Relaxed structures: F-43m ZnSe(100) on P63/mmc MoSe2(0001)

6 cells of ZnSe(100) on 10 of MoSe2(0001), with [010] along [1-100]; the film is strained by +1.6% and −2.3% in the plane and +0.5% along its normal. The learned potential PET-MAD placed the film on the substrate, for up to three pairs of terminations. DFT then relaxed up to 6 Å on each side of the interface, with the rest of the substrate held and the rest of the film rigid, and the same atoms of each slab alone.

The interface (40 Mo, 122 Se and 42 Zn atoms), relaxed in r2SCAN+rVV10:
204
Lattice="0 5.733 0 -16.5498 0 0 0 0 57.6" pbc="T T F"
Se -14.89 0.955 7.009
Se -11.58 0.955 7.009
Se -8.27 0.955 7.009
Se -4.96 0.955 7.009
Se -1.65 0.955 7.009
Se -16.545 3.822 7.009
Se -13.235 3.822 7.009
Se -9.925 3.822 7.009
Se -6.615 3.822 7.009
Se -3.305 3.822 7.009
Mo -16.547 1.91 8.664
Mo -13.237 1.91 8.664
Mo -9.927 1.91 8.664
Mo -6.617 1.91 8.664
Mo -3.307 1.91 8.664
Mo -14.892 4.777 8.664
Mo -11.582 4.777 8.664
Mo -8.272 4.777 8.664
Mo -4.962 4.777 8.664
Mo -1.652 4.777 8.664
Se -14.892 0.954 10.313
Se -11.582 0.954 10.313
Se -8.273 0.954 10.313
Se -4.963 0.954 10.313
Se -1.653 0.954 10.313
Se -16.547 3.821 10.313
Se -13.237 3.821 10.313
Se -9.928 3.821 10.313
Se -6.617 3.821 10.313
Se -3.308 3.821 10.313
Se -13.24 1.911 13.598
Se -9.93 1.911 13.598
Se -6.62 1.911 13.598
Se -3.31 1.911 13.598
Se 0 1.911 13.598
Se -14.895 4.777 13.598
Se -11.585 4.777 13.598
Se -8.275 4.777 13.598
Se -4.965 4.777 13.598
Se -1.655 4.777 13.598
Mo -14.895 0.956 15.257
Mo -11.585 0.956 15.257
Mo -8.275 0.956 15.257
Mo -4.965 0.956 15.257
Mo -1.655 0.956 15.257
Mo -13.24 3.822 15.257
Mo -9.93 3.822 15.257
Mo -6.62 3.822 15.257
Mo -3.31 3.822 15.257
Mo 0 3.822 15.257
Se -13.24 1.911 16.916
Se -9.93 1.911 16.916
Se -6.62 1.911 16.916
Se -3.31 1.911 16.916
Se 0 1.911 16.916
Se -14.895 4.777 16.916
Se -11.585 4.777 16.916
Se -8.275 4.777 16.916
Se -4.965 4.777 16.916
Se -1.655 4.777 16.916
Se -14.895 0.956 20.161
Se -11.585 0.956 20.161
Se -8.275 0.956 20.161
Se -4.965 0.956 20.161
Se -1.655 0.956 20.161
Se -13.24 3.822 20.161
Se -9.93 3.822 20.161
Se -6.62 3.822 20.161
Se -3.31 3.822 20.161
Se 0 3.822 20.161
Mo -13.24 1.911 21.82
Mo -9.93 1.911 21.82
Mo -6.62 1.911 21.82
Mo -3.31 1.911 21.82
Mo 0 1.911 21.82
Mo -14.895 4.777 21.82
Mo -11.585 4.777 21.82
Mo -8.275 4.777 21.82
Mo -4.965 4.777 21.82
Mo -1.655 4.777 21.82
Se -14.895 0.956 23.479
Se -11.585 0.956 23.479
Se -8.275 0.956 23.479
Se -4.965 0.956 23.479
Se -1.655 0.956 23.479
Se -13.24 3.822 23.479
Se -9.93 3.822 23.479
Se -6.62 3.822 23.479
Se -3.31 3.822 23.479
Se 0 3.822 23.479
Se -13.247 1.936 26.726
Se -9.937 1.929 26.727
Se -6.632 1.94 26.732
Se -3.314 1.937 26.715
Se -0.009 1.93 26.734
Se -14.903 4.805 26.717
Se -11.59 4.802 26.722
Se -8.287 4.802 26.718
Se -4.971 4.808 26.715
Se -1.66 4.797 26.719
Mo -14.898 0.973 28.383
Mo -11.592 0.976 28.381
Mo -8.288 0.968 28.386
Mo -4.962 0.984 28.372
Mo -1.673 0.968 28.38
Mo -9.936 3.842 28.381
Mo -3.318 3.847 28.375
Mo -13.251 3.855 28.375
Mo -6.628 3.864 28.376
Mo -0.005 3.851 28.381
Se -9.939 1.925 30.041
Se -6.621 1.948 30.023
Se -3.316 1.94 30.038
Se -0.021 1.924 30.03
Se -13.245 1.951 30.033
Se -14.898 4.805 30.042
Se -11.592 4.8 30.042
Se -8.289 4.791 30.044
Se -4.968 4.819 30.032
Se -1.663 4.788 30.041
Zn -6.22 1.94 32.862
Zn -0.616 1.929 32.886
Zn -11.698 1.937 33.123
Se -13.251 0.319 33.345
Se -2.202 0.363 33.313
Se -4.639 3.506 33.314
Se -10.142 3.55 33.349
Se -7.749 0.339 33.356
Se -15.644 3.541 33.356
Zn -14.47 1.923 34.818
Zn -3.423 1.934 34.791
Zn -8.922 1.95 34.821
Zn -11.697 4.802 34.818
Zn -6.171 4.798 34.779
Zn -0.673 4.807 34.783
Se -15.856 0.504 36.231
Se -10.324 0.517 36.232
Se -4.805 0.503 36.214
Se -13.068 3.353 36.231
Se -7.534 3.369 36.232
Se -2.038 3.365 36.214
Zn -6.17 1.928 37.646
Zn -0.67 1.944 37.647
Zn -14.457 4.804 37.636
Zn -8.932 4.801 37.636
Zn -3.42 4.802 37.632
Zn -11.695 1.936 37.658
Se -13.073 0.502 39.055
Se -7.557 0.502 39.055
Se -2.04 0.502 39.055
Se -15.832 3.369 39.055
Se -10.315 3.369 39.055
Se -4.799 3.369 39.055
Zn -14.453 1.935 40.473
Zn -8.936 1.935 40.473
Zn -3.419 1.935 40.473
Zn -11.694 4.802 40.473
Zn -6.178 4.802 40.473
Zn -0.661 4.802 40.473
Se -15.832 0.502 41.892
Se -10.315 0.502 41.892
Se -4.799 0.502 41.892
Se -13.073 3.369 41.892
Se -7.557 3.369 41.892
Se -2.04 3.369 41.892
Zn -11.694 1.935 43.31
Zn -6.178 1.935 43.31
Zn -0.661 1.935 43.31
Zn -14.453 4.802 43.31
Zn -8.936 4.802 43.31
Zn -3.419 4.802 43.31
Se -13.073 0.502 44.729
Se -7.557 0.502 44.729
Se -2.04 0.502 44.729
Se -15.832 3.369 44.729
Se -10.315 3.369 44.729
Se -4.799 3.369 44.729
Zn -14.453 1.935 46.148
Zn -8.936 1.935 46.148
Zn -3.419 1.935 46.148
Zn -11.694 4.802 46.148
Zn -6.178 4.802 46.148
Zn -0.661 4.802 46.148
Se -15.82 0.509 47.564
Se -10.303 0.509 47.564
Se -4.786 0.509 47.564
Se -13.086 3.363 47.563
Se -7.57 3.363 47.563
Se -2.053 3.363 47.563
Zn -11.694 1.937 48.991
Zn -6.178 1.937 48.991
Zn -0.661 1.937 48.991
Zn -14.452 4.803 49.007
Zn -8.936 4.803 49.007
Zn -3.419 4.803 49.007
Se -12.896 0.339 50.468
Se -7.38 0.339 50.468
Se -1.863 0.339 50.468
Se -16.016 3.543 50.467
Se -10.5 3.543 50.467
Se -4.983 3.543 50.467
Zn -14.457 1.941 50.591
Zn -8.941 1.941 50.591
Zn -3.424 1.941 50.591

The strained slab of F-43m ZnSe(100) alone (42 Se and 42 Zn atoms), relaxed in r2SCAN+rVV10:
84
Lattice="0 5.733 0 -16.5498 0 0 0 0 30.72" pbc="T T F"
Zn -11.698 1.935 6.665
Zn -6.18 1.939 6.662
Zn -0.663 1.936 6.662
Se -13.26 0.335 6.788
Se -7.739 0.334 6.787
Se -2.225 0.335 6.787
Se -15.653 3.537 6.786
Se -10.137 3.537 6.788
Se -4.619 3.538 6.787
Zn -11.698 4.803 8.247
Zn -6.181 4.801 8.247
Zn -0.665 4.802 8.246
Zn -14.46 1.935 8.265
Zn -8.94 1.935 8.264
Zn -3.425 1.934 8.264
Se -15.85 0.508 9.693
Se -10.332 0.51 9.693
Se -4.816 0.508 9.694
Se -13.06 3.359 9.691
Se -7.544 3.358 9.693
Se -2.028 3.358 9.691
Zn -11.693 1.938 11.118
Zn -6.177 1.937 11.118
Zn -0.66 1.937 11.117
Zn -14.451 4.803 11.096
Zn -8.935 4.803 11.097
Zn -3.417 4.803 11.097
Se -13.072 0.503 12.521
Se -7.555 0.503 12.521
Se -2.038 0.503 12.521
Se -15.83 3.369 12.521
Se -10.313 3.369 12.521
Se -4.797 3.369 12.521
Zn -14.451 1.936 13.94
Zn -8.934 1.936 13.94
Zn -3.417 1.936 13.94
Zn -11.692 4.802 13.94
Zn -6.176 4.802 13.94
Zn -0.659 4.802 13.94
Se -15.83 0.503 15.358
Se -10.313 0.503 15.358
Se -4.797 0.503 15.358
Se -13.072 3.369 15.358
Se -7.555 3.369 15.358
Se -2.038 3.369 15.358
Zn -11.692 1.936 16.777
Zn -6.176 1.936 16.777
Zn -0.659 1.936 16.777
Zn -14.451 4.802 16.777
Zn -8.934 4.802 16.777
Zn -3.417 4.802 16.777
Se -13.072 0.503 18.195
Se -7.555 0.503 18.195
Se -2.038 0.503 18.195
Se -15.83 3.369 18.195
Se -10.313 3.369 18.195
Se -4.797 3.369 18.195
Zn -14.451 1.936 19.614
Zn -8.934 1.936 19.614
Zn -3.417 1.936 19.614
Zn -11.692 4.802 19.614
Zn -6.176 4.802 19.614
Zn -0.659 4.802 19.614
Se -15.818 0.51 21.03
Se -10.301 0.51 21.03
Se -4.784 0.51 21.03
Se -13.084 3.364 21.03
Se -7.568 3.364 21.03
Se -2.051 3.364 21.03
Zn -11.693 1.937 22.457
Zn -6.176 1.937 22.457
Zn -0.659 1.937 22.457
Zn -14.45 4.803 22.474
Zn -8.934 4.803 22.474
Zn -3.417 4.803 22.474
Se -12.894 0.339 23.935
Se -7.378 0.339 23.935
Se -1.861 0.339 23.935
Se -16.014 3.543 23.933
Se -10.498 3.543 23.933
Se -4.981 3.543 23.933
Zn -14.455 1.942 24.058
Zn -8.939 1.942 24.058
Zn -3.422 1.942 24.058

The interface (40 Mo, 122 Se and 42 Zn atoms), relaxed in r2SCAN+rVV10:
204
Lattice="0 5.733 0 -16.5498 0 0 0 0 60.48" pbc="T T F"
Se -14.89 0.955 6.985
Se -11.58 0.955 6.985
Se -8.27 0.955 6.985
Se -4.96 0.955 6.985
Se -1.65 0.955 6.985
Se -16.545 3.822 6.985
Se -13.235 3.822 6.985
Se -9.925 3.822 6.985
Se -6.615 3.822 6.985
Se -3.305 3.822 6.985
Mo -16.547 1.91 8.64
Mo -13.237 1.91 8.64
Mo -9.927 1.91 8.64
Mo -6.617 1.91 8.64
Mo -3.307 1.91 8.64
Mo -14.892 4.777 8.64
Mo -11.582 4.777 8.64
Mo -8.272 4.777 8.64
Mo -4.962 4.777 8.64
Mo -1.652 4.777 8.64
Se -14.892 0.954 10.289
Se -11.582 0.954 10.289
Se -8.273 0.954 10.289
Se -4.963 0.954 10.289
Se -1.653 0.954 10.289
Se -16.547 3.821 10.289
Se -13.237 3.821 10.289
Se -9.928 3.821 10.289
Se -6.617 3.821 10.289
Se -3.308 3.821 10.289
Se -13.24 1.911 13.574
Se -9.93 1.911 13.574
Se -6.62 1.911 13.574
Se -3.31 1.911 13.574
Se 0 1.911 13.574
Se -14.895 4.777 13.574
Se -11.585 4.777 13.574
Se -8.275 4.777 13.574
Se -4.965 4.777 13.574
Se -1.655 4.777 13.574
Mo -14.895 0.956 15.233
Mo -11.585 0.956 15.233
Mo -8.275 0.956 15.233
Mo -4.965 0.956 15.233
Mo -1.655 0.956 15.233
Mo -13.24 3.822 15.233
Mo -9.93 3.822 15.233
Mo -6.62 3.822 15.233
Mo -3.31 3.822 15.233
Mo 0 3.822 15.233
Se -13.24 1.911 16.892
Se -9.93 1.911 16.892
Se -6.62 1.911 16.892
Se -3.31 1.911 16.892
Se 0 1.911 16.892
Se -14.895 4.777 16.892
Se -11.585 4.777 16.892
Se -8.275 4.777 16.892
Se -4.965 4.777 16.892
Se -1.655 4.777 16.892
Se -14.895 0.956 20.136
Se -11.585 0.956 20.136
Se -8.275 0.956 20.136
Se -4.965 0.956 20.136
Se -1.655 0.956 20.136
Se -13.24 3.822 20.136
Se -9.93 3.822 20.136
Se -6.62 3.822 20.136
Se -3.31 3.822 20.136
Se 0 3.822 20.136
Mo -13.24 1.911 21.796
Mo -9.93 1.911 21.796
Mo -6.62 1.911 21.796
Mo -3.31 1.911 21.796
Mo 0 1.911 21.796
Mo -14.895 4.777 21.796
Mo -11.585 4.777 21.796
Mo -8.275 4.777 21.796
Mo -4.965 4.777 21.796
Mo -1.655 4.777 21.796
Se -14.895 0.956 23.455
Se -11.585 0.956 23.455
Se -8.275 0.956 23.455
Se -4.965 0.956 23.455
Se -1.655 0.956 23.455
Se -13.24 3.822 23.455
Se -9.93 3.822 23.455
Se -6.62 3.822 23.455
Se -3.31 3.822 23.455
Se 0 3.822 23.455
Se -13.246 1.903 26.705
Se -9.937 1.902 26.702
Se -6.624 1.903 26.705
Se -3.317 1.9 26.706
Se -0.005 1.901 26.701
Se -14.9 4.767 26.708
Se -11.592 4.763 26.707
Se -8.28 4.766 26.707
Se -4.97 4.765 26.711
Se -1.662 4.762 26.705
Mo -14.902 0.95 28.36
Mo -11.591 0.941 28.358
Mo -8.28 0.949 28.358
Mo -4.973 0.944 28.364
Mo -1.657 0.941 28.356
Mo -13.245 3.811 28.368
Mo -9.937 3.811 28.364
Mo -6.625 3.809 28.367
Mo -3.314 3.811 28.368
Mo -0.008 3.808 28.362
Se -13.242 1.895 30.017
Se -9.94 1.894 30.011
Se -6.627 1.899 30.026
Se -3.31 1.888 30.008
Se -0.009 1.899 30.021
Se -14.905 4.776 30.012
Se -11.59 4.766 30.026
Se -8.281 4.776 30.011
Se -4.971 4.768 30.025
Se -1.657 4.768 30.021
Se -14.464 3.255 33.16
Se -8.941 3.268 33.185
Se -3.475 3.3 33.175
Zn -13.434 2.196 34.912
Zn -7.913 2.204 34.931
Zn -2.42 2.229 34.903
Zn -15.482 4.351 34.897
Zn -9.968 4.353 34.919
Zn -4.47 4.382 34.93
Se -14.465 0.407 36.222
Se -8.95 0.413 36.232
Se -3.428 0.433 36.229
Se -0.674 3.287 36.249
Se -11.709 3.281 36.259
Se -6.191 3.288 36.277
Zn -15.861 1.825 37.661
Zn -10.347 1.825 37.671
Zn -4.821 1.831 37.68
Zn -13.075 4.735 37.672
Zn -7.561 4.741 37.682
Zn -2.035 4.744 37.665
Se -11.71 0.414 39.099
Se -6.189 0.418 39.102
Se -0.672 0.419 39.097
Se -14.47 3.279 39.073
Se -8.953 3.28 39.078
Se -3.427 3.289 39.076
Zn -13.086 1.851 40.501
Zn -7.569 1.851 40.501
Zn -2.053 1.851 40.501
Zn -15.844 4.717 40.501
Zn -10.328 4.717 40.501
Zn -4.811 4.717 40.501
Se -14.465 0.417 41.92
Se -8.948 0.417 41.92
Se -3.432 0.417 41.92
Se -11.707 3.284 41.92
Se -6.19 3.284 41.92
Se -0.674 3.284 41.92
Zn -15.844 1.851 43.339
Zn -10.328 1.851 43.339
Zn -4.811 1.851 43.339
Zn -13.086 4.717 43.339
Zn -7.569 4.717 43.339
Zn -2.053 4.717 43.339
Se -11.707 0.417 44.757
Se -6.19 0.417 44.757
Se -0.674 0.417 44.757
Se -14.465 3.284 44.757
Se -8.948 3.284 44.757
Se -3.432 3.284 44.757
Zn -13.086 1.851 46.176
Zn -7.569 1.851 46.176
Zn -2.053 1.851 46.176
Zn -15.844 4.717 46.176
Zn -10.328 4.717 46.176
Zn -4.811 4.717 46.176
Se -14.465 0.417 47.594
Se -8.948 0.417 47.594
Se -3.432 0.417 47.594
Se -11.707 3.284 47.594
Se -6.19 3.284 47.594
Se -0.674 3.284 47.594
Zn -15.835 1.831 49.009
Zn -10.318 1.831 49.009
Zn -4.801 1.831 49.009
Zn -13.094 4.738 49.009
Zn -7.577 4.738 49.009
Zn -2.06 4.738 49.009
Se -14.465 3.285 50.424
Se -8.949 3.285 50.424
Se -3.432 3.285 50.424
Se -11.707 0.42 50.466
Se -6.19 0.42 50.466
Se -0.673 0.42 50.466
Zn -12.741 2.204 51.774
Zn -7.224 2.204 51.774
Zn -1.708 2.204 51.774
Zn -16.185 4.37 51.772
Zn -10.669 4.37 51.772
Zn -5.152 4.37 51.772
Se -11.705 3.289 53.503
Se -6.188 3.289 53.503
Se -0.672 3.289 53.503

The strained slab of F-43m ZnSe(100) alone (42 Se and 42 Zn atoms), relaxed in r2SCAN+rVV10:
84
Lattice="0 5.733 0 -16.5498 0 0 0 0 33.6" pbc="T T F"
Se -14.476 3.275 6.622
Se -8.959 3.275 6.622
Se -3.44 3.277 6.622
Zn -13.442 2.214 8.367
Zn -7.925 2.213 8.367
Zn -2.409 2.214 8.367
Zn -15.49 4.355 8.367
Zn -9.974 4.355 8.367
Zn -4.457 4.356 8.367
Se -14.466 0.416 9.68
Se -8.949 0.416 9.68
Se -3.432 0.416 9.68
Se -11.709 3.283 9.718
Se -6.192 3.283 9.718
Se -0.675 3.284 9.719
Zn -15.859 1.825 11.129
Zn -10.342 1.825 11.129
Zn -4.826 1.825 11.129
Zn -13.074 4.741 11.131
Zn -7.558 4.741 11.131
Zn -2.041 4.741 11.131
Se -14.465 3.281 12.533
Se -8.949 3.281 12.533
Se -3.432 3.282 12.533
Se -11.706 0.415 12.557
Se -6.19 0.415 12.557
Se -0.673 0.416 12.558
Zn -13.084 1.85 13.96
Zn -7.567 1.85 13.96
Zn -2.05 1.85 13.96
Zn -15.842 4.717 13.96
Zn -10.325 4.717 13.96
Zn -4.809 4.717 13.96
Se -14.463 0.417 15.378
Se -8.946 0.417 15.378
Se -3.429 0.417 15.378
Se -11.704 3.283 15.378
Se -6.188 3.283 15.378
Se -0.671 3.283 15.378
Zn -15.842 1.85 16.797
Zn -10.325 1.85 16.797
Zn -4.809 1.85 16.797
Zn -13.084 4.717 16.797
Zn -7.567 4.717 16.797
Zn -2.05 4.717 16.797
Se -11.704 0.417 18.215
Se -6.188 0.417 18.215
Se -0.671 0.417 18.215
Se -14.463 3.283 18.215
Se -8.946 3.283 18.215
Se -3.429 3.283 18.215
Zn -13.084 1.85 19.634
Zn -7.567 1.85 19.634
Zn -2.05 1.85 19.634
Zn -15.842 4.717 19.634
Zn -10.325 4.717 19.634
Zn -4.809 4.717 19.634
Se -14.463 0.417 21.052
Se -8.946 0.417 21.052
Se -3.429 0.417 21.052
Se -11.704 3.283 21.052
Se -6.188 3.283 21.052
Se -0.671 3.283 21.052
Zn -15.832 1.83 22.467
Zn -10.316 1.83 22.467
Zn -4.799 1.83 22.467
Zn -13.091 4.737 22.467
Zn -7.574 4.737 22.467
Zn -2.058 4.737 22.467
Se -11.704 0.42 23.924
Se -6.188 0.42 23.924
Se -0.671 0.42 23.924
Se -14.463 3.285 23.882
Se -8.946 3.285 23.882
Se -3.43 3.285 23.882
Zn -12.739 2.204 25.232
Zn -7.222 2.204 25.232
Zn -1.706 2.204 25.232
Zn -16.183 4.37 25.23
Zn -10.666 4.37 25.23
Zn -5.15 4.37 25.23
Se -11.703 3.289 26.961
Se -6.186 3.289 26.961
Se -0.669 3.289 26.961
